K2LiCrH6 (P-3m1)

This crystal was built from Rb2LiCrH6 (P-3m1; itself a constructed crystal) by replacing Rb by K.

Method
We optimised the atoms and lattice with plane-wave PBEsol in VASP, keeping the symmetry. We then ran the hybrid HSE06 (VASP) on the result. For comparison we relaxed it with the machine-learned potential MACE-MPA-0.

Computing times, on virtual CPUs of a shared Intel Xeon server
Method | k-points | One run
PBEsol (VASP) | 5×5×6 | not given
mTASK (VASP) | 5×5×6 | not given
MS2 (GPAW) | 5×5×6 | 2.5 min on 6 CPUs
CAM-B3LYP (VASP) | 3×3×3 | not given
HSE06 (VASP) | 3×3×3 | not given
MACE-MPA-0 | n/a | under 1 s on 1 CPU
PBEsol+DMFT (w2dynamics) | 8×8×8 | not given
One run is the wall time to compute the 10-atom cell from scratch, at fixed geometry with those k-points, plus any analysis of its bands, orbitals and charges, which differs between methods. DMFT's k-points and times are for primitive cells, which can have fewer atoms, and one run covers its bands and all the iterations of its loop.

Bulk K2LiCrH6 was computed with parallel spins. At its relaxed geometry under PBEsol, one antiparallel start ends within 15 meV per magnetic atom, so the true order is left open.

Properties
Property | Method and value
Band gap (eV) | PBEsol gives 2.21, HSE06 gives 4.62
Formation energy (eV/atom) | PBEsol gives −0.227, MACE-MPA-0 gives −0.256
Spin moment per atom (μB) | PBEsol gives 0.30, HSE06 gives 0.30
Volume per atom (Å³) | PBEsol gives 13.68, MACE-MPA-0 gives 14.01

In PBEsol the valence edge is mainly Cr d; the conduction edge is mainly Cr d. CAM-B3LYP typically makes a semiconductor's gap 2.5 eV too wide. The hybrid CAM-B3LYP in the program VASP disagrees on the band gap, giving 8.19 eV. Dynamical mean-field theory (PBEsol+DMFT in w2dynamics; U = 4.5 eV and J = 0.7 eV on Cr d) describes the paramagnet at 600 K. Such results depend on U and J. The paramagnet is an insulator, but the Monte Carlo doesn't settle the size of its gap. It has unscreened d moments of up to 3.3 μB.

Stability
At 0 K, PBEsol finds no imaginary vibration at the zone centre.

Structure
The crystal is trigonal (P-3m1). Its primitive cell in POSCAR format:
K2LiCrH6
1.0
5.657 0 0
-2.8285 4.8991 0
0 0 4.9347
H Li Cr K
6 1 1 2
Direct
0.1396 0.8604 0.7148
0.8604 0.1396 0.2852
0.1396 0.2791 0.7148
0.8604 0.7209 0.2852
0.7209 0.8604 0.7148
0.2791 0.1396 0.2852
0 0 0
0 0 0.5
0.3333 0.6667 0.2706
0.6667 0.3333 0.7294